Relaxed surfaces of TaVIr2Ge2 (I-42d)

Miller indices refer to the conventional cell with roughly a = 5.9 Å, c = 11.8 Å. A slab's termination, or an adsorbate's site, needn't be the most stable one. Unless it was free, the lattice is the bulk crystal's, which may come from another functional.

A (112) slab (16 Ge, 16 Ir, 8 Ta and 8 V atoms), relaxed in r2SCAN with the first 24 atoms held:
48
Lattice="7.2248 0 0 0 8.3274 0 0 0 26.8169" pbc="T T F"
Ge 0.023 0 10.867
Ge 3.636 2.082 10.867
Ge 0.003 4.164 10.853
Ge 3.615 6.246 10.853
Ir 1.242 2.121 11.679
Ir 4.809 4.203 11.743
Ir 1.197 6.206 11.743
Ir 4.854 8.288 11.679
Ta 2.426 0 12.561
Ta 6.038 2.082 12.561
V 2.426 4.164 12.561
V 6.038 6.246 12.561
Ge 4.828 0 14.255
Ge 1.215 2.082 14.255
Ge 4.849 4.164 14.27
Ge 1.236 6.246 14.27
Ir 2.409 0.039 15.146
Ir 6.022 2.042 15.146
Ir 2.455 4.124 15.081
Ir 6.067 6.285 15.081
V 0.026 0 15.964
V 3.638 2.082 15.964
Ta 0.026 4.164 15.964
Ta 3.638 6.246 15.964
Ge 2.388 0.021 7.714
Ge 6 2.061 7.714
Ge 2.439 4.145 7.681
Ge 6.052 6.265 7.681
Ir 0.042 4.116 8.343
Ir 3.655 6.294 8.343
Ir 7.206 0.037 8.389
Ir 3.594 2.045 8.389
V 4.826 0.003 9.112
V 1.214 2.079 9.112
Ta 4.829 4.167 9.122
Ta 1.217 6.242 9.122
Ge 2.449 0.009 17.699
Ge 6.061 2.073 17.699
Ge 2.43 4.154 17.7
Ge 6.042 6.255 17.7
Ir 3.662 2.103 18.501
Ir 0.05 8.307 18.501
Ir 0.014 4.185 18.557
Ir 3.626 6.225 18.557
V 4.846 4.163 19.164
V 1.234 6.246 19.164
Ta 4.857 0.003 19.323
Ta 1.245 2.079 19.323

A (110) slab (12 Ge, 12 Ir, 6 Ta and 6 V atoms), relaxed in r2SCAN:
36
Lattice="7.2248 0 0 -2.4256 6.8054 0 0 0 25.388" pbc="T T F"
Ge 3.524 5.15 7.36
Ge 1.328 1.635 7.538
Ta 1.266 6.771 7.519
V 5.954 3.427 7.574
Ir -1.187 5.874 7.576
Ir 3.662 2.59 7.663
Ir -0.008 2.588 9.514
V 2.383 3.424 9.538
Ta 4.787 6.798 9.53
Ge 4.819 1.691 9.607
Ge -0.008 5.102 9.607
Ir 2.335 5.955 9.617
Ge 1.181 1.713 11.642
Ir 3.574 2.526 11.63
V 3.59 0.015 11.671
Ta 5.998 3.407 11.653
Ge 3.595 5.101 11.651
Ir -1.214 5.991 11.689
V 7.203 0.015 13.717
Ge 4.794 1.713 13.746
Ta 2.385 3.407 13.735
Ge -0.017 5.101 13.737
Ir 2.399 5.991 13.699
Ir -0.038 2.526 13.758
Ge 1.206 1.691 15.781
V 5.995 3.424 15.85
Ge 3.604 5.102 15.781
Ir -1.277 5.955 15.771
Ir 3.605 2.588 15.874
Ta 1.174 6.798 15.858
Ir 0.049 2.59 17.725
Ge 4.94 1.635 17.85
V 2.342 3.427 17.814
Ir 2.425 5.874 17.812
Ta -2.346 6.771 17.869
Ge -0.088 5.15 18.028

A (101) slab (16 Ge, 16 Ir, 8 Ta and 8 V atoms), relaxed in r2SCAN with the first 14 atoms held:
48
Lattice="7.2248 0 0 -2.4256 10.7545 0 0 0 25.4391" pbc="T T F"
Ir -0.016 4.843 11.452
Ir 2.383 10.221 11.452
Ge 3.615 1.611 12.055
V 4.825 4.295 12.061
Ge -1.21 6.988 12.055
V 0 9.672 12.061
Ir 1.197 1.017 12.72
Ir 3.596 6.394 12.72
V 6.038 0.53 13.378
Ge 0.023 3.214 13.384
V 1.213 5.907 13.378
Ge 2.423 8.591 13.384
Ir 4.854 2.67 13.987
Ir 0.029 8.047 13.987
Ir 1.147 10.635 7.599
Ge 4.887 7.642 8.031
Ge 2.435 1.981 8.177
V -1.134 10.135 8.268
Ir 0.074 1.473 8.807
Ir 2.513 7.023 8.869
Ge 6.113 3.696 9.254
Ta -0.008 6.394 9.324
Ta 4.829 1.06 9.39
Ge 1.247 9.055 9.423
V 4.826 5.781 9.838
Ir 3.689 3.243 10.077
Ir -1.148 8.599 10.134
Ta 1.225 2.682 10.704
Ge 2.364 5.322 10.714
Ta 3.592 8.104 10.778
Ge 4.804 10.725 10.772
Ta 2.426 2.135 14.708
Ge 3.649 4.777 14.671
Ta 4.814 7.512 14.749
Ge -1.191 10.173 14.682
Ir 1.225 4.388 15.277
Ir 3.643 9.762 15.358
Ge -0.116 6.418 16.048
Ta 1.231 9.132 16.021
Ge 4.776 1.134 16.12
Ta 6.085 3.588 16.08
Ir 2.321 0.535 16.609
Ir 4.729 5.796 16.619
V -0.102 0.468 17.032
V 2.337 5.36 17.152
Ge 1.222 2.807 17.345
Ge 3.632 8.029 17.347
Ir 1.272 7.441 17.819

A (213) slab (20 Ge, 20 Ir, 10 Ta and 10 V atoms), relaxed in r2SCAN with the first 23 atoms held:
60
Lattice="7.2248 0 0 2.3996 12.9463 0 0 0 26.3836" pbc="T T F"
Ta 2.426 6.246 11.273
Ge 3.615 12.721 11.266
Ir 4.809 10.516 11.588
Ge 4.849 1.78 11.827
Ta 6.038 8.255 11.82
Ir 8.421 12.449 12.115
Ge 1.236 3.788 12.375
V 2.426 10.263 12.367
Ir 2.455 1.528 12.6
Ge 4.828 5.801 12.908
V 6.038 12.272 12.915
Ir 6.067 3.613 13.168
Ta 7.251 1.334 13.462
Ge 8.44 7.809 13.455
Ir 2.409 5.605 13.777
Ta 3.638 3.343 14.009
Ge 4.849 9.814 14.016
Ir 6.022 7.537 14.303
V 7.251 5.352 14.556
Ge 8.461 11.823 14.563
Ir 2.455 9.563 14.788
Ge 2.428 0.889 15.096
V 3.638 7.36 15.103
Ge 2.4 11.375 7.608
Ir 3.555 9.208 7.92
Ge 3.631 0.529 8.22
Ir 7.254 11.184 8.355
V 8.467 9.049 8.711
Ge 7.223 2.559 8.828
Ir 1.233 0.366 8.85
Ta 4.793 11.045 9.053
Ir 4.801 2.403 9.442
Ge 3.618 4.558 9.367
Ta 6.011 0.134 9.571
Ge 7.294 6.711 9.557
Ir 1.202 4.4 9.973
V 2.411 2.202 10.109
Ge 3.68 8.623 10.28
Ir 4.884 6.426 10.463
V 6.057 4.254 10.649
Ge 7.203 10.7 10.783
Ir 8.488 8.549 11.027
Ir 6.012 11.634 15.325
Ta 7.32 9.375 15.609
Ge 6.014 2.884 15.696
Ir 7.205 0.694 15.99
Ge 2.425 4.877 16.214
Ta 3.599 11.393 16.311
Ir 3.608 2.628 16.514
V 4.775 0.419 16.65
Ge 6.044 6.855 16.824
V 4.788 9.153 16.801
Ir 7.261 4.661 17.004
V 1.208 2.497 17.109
Ir 3.592 6.707 17.448
Ge 2.424 9.044 17.548
Ta 4.812 4.48 17.798
Ge 6.151 11.089 17.839
Ir 7.251 8.711 17.951
Ta 1.268 6.488 18.316
